Relaxed crystal structures

BaTe (Pm-3m), relaxed in HSEsol:
{"group": "Pm-3m", "cell": {"a": 4.173}, "sites": [["Ba", "1a", 0, 0, 0], ["Te", "1b", 0.5, 0.5, 0.5]]}

BaTe (Fm-3m), relaxed in HSEsol:
{"group": "Fm-3m", "cell": {"a": 6.966}, "sites": [["Ba", "4a", 0, 0, 0], ["Te", "4b", 0.5, 0.5, 0.5]]}

Ba3Ge2O4Te3 (R3m), relaxed in HSEsol:
{"group": "R3m", "cell": {"a": 10.866, "c": 8.977}, "sites": [["Ba", "9b", 0.1422, -0.1422, 0.814], ["Ge", "3a", 0, 0, 0.0361], ["Ge", "3a", 0, 0, 0.4294], ["O", "3a", 0, 0, 0.2321], ["O", "9b", -0.086, 0.086, 0.9657], ["Te", "9b", -0.1279, 0.1279, 0.5256]]}

Ba3Si2O4Te3 (R3m), relaxed in HSEsol:
{"group": "R3m", "cell": {"a": 10.825, "c": 8.763}, "sites": [["Ba", "9b", 0.1404, -0.1404, 0.818], ["Si", "3a", 0, 0, 0.0445], ["Si", "3a", 0, 0, 0.4191], ["O", "3a", 0, 0, 0.2341], ["O", "9b", -0.081, 0.081, 0.9817], ["Te", "9b", -0.1239, 0.1239, 0.5241]]}

BaZnOTe (R3m), relaxed in HSEsol:
{"group": "R3m", "cell": {"a": 4.266, "c": 19.143}, "sites": [["Te", "3a", 0, 0, 0], ["Zn", "3a", 0, 0, 0.3884], ["O", "3a", 0, 0, 0.4865], ["Ba", "3a", 0, 0, 0.189]]}

BaTeO2 (C2/m), relaxed in HSEsol:
{"group": "C2/m", "cell": {"a": 20.837, "b": 5.629, "c": 4.621, "beta": 87.96}, "sites": [["Ba", "2a", 0, 0, 0], ["Te", "2d", 0, 0.5, 0.5], ["Ba", "4i", 0.1571, 0.5, 0.4838], ["Te", "4i", 0.1949, 0, 0.9986], ["O", "4i", 0.2066, 0, 0.3987], ["O", "8j", 0.1372, 0.2451, -0.0229]]}

BaZnOTe (P3m1), relaxed in HSEsol:
{"group": "P3m1", "cell": {"a": 4.285, "c": 6.259}, "sites": [["Te", "1b", "1/3", "2/3", 0], ["Zn", "1a", 0, 0, 0.1594], ["O", "1a", 0, 0, 0.4604], ["Ba", "1c", "2/3", "1/3", 0.5622]]}

BaZnOTe (Cmcm), relaxed in HSEsol:
{"group": "Cmcm", "cell": {"a": 4.217, "b": 13.904, "c": 6.198}, "sites": [["Ba", "4c", 0, 0.4092, 0.25], ["Zn", "4c", 0, 0.088, 0.25], ["O", "4a", 0, 0, 0], ["Te", "4c", 0, 0.6961, 0.25]]}

BaCdOTe (P63mc), relaxed in HSEsol:
{"group": "P6_3mc", "cell": {"a": 4.397, "c": 13.049}, "sites": [["Te", "2b", "1/3", "2/3", 0], ["Cd", "2a", 0, 0, 0.0886], ["O", "2a", 0, 0, 0.25], ["Ba", "2b", "1/3", "2/3", 0.2942]]}

BaMgOTe (P63mc), relaxed in HSEsol:
{"group": "P6_3mc", "cell": {"a": 4.361, "c": 12.854}, "sites": [["Te", "2b", "1/3", "2/3", 0], ["Mg", "2a", 0, 0, 0.0905], ["O", "2a", 0, 0, 0.237], ["Ba", "2b", "1/3", "2/3", 0.2936]]}

BaMgTeSe (P63mc), relaxed in HSEsol:
{"group": "P6_3mc", "cell": {"a": 4.695, "c": 14.833}, "sites": [["Te", "2b", "1/3", "2/3", 0], ["Mg", "2a", 0, 0, 0.0725], ["Se", "2a", 0, 0, 0.238], ["Ba", "2b", "1/3", "2/3", 0.3356]]}

BaZnOTe (P21/m), relaxed in HSEsol:
{"group": "P2_1/m", "cell": {"a": 7.477, "b": 4.338, "c": 7.512, "beta": 118.97}, "sites": [["Zn", "2e", 0.8876, 0.25, 0.8109], ["Te", "2e", 0.285, 0.25, 0.1257], ["O", "2e", 0.8904, 0.25, 0.5652], ["Ba", "2e", 0.2507, 0.25, 0.6193]]}
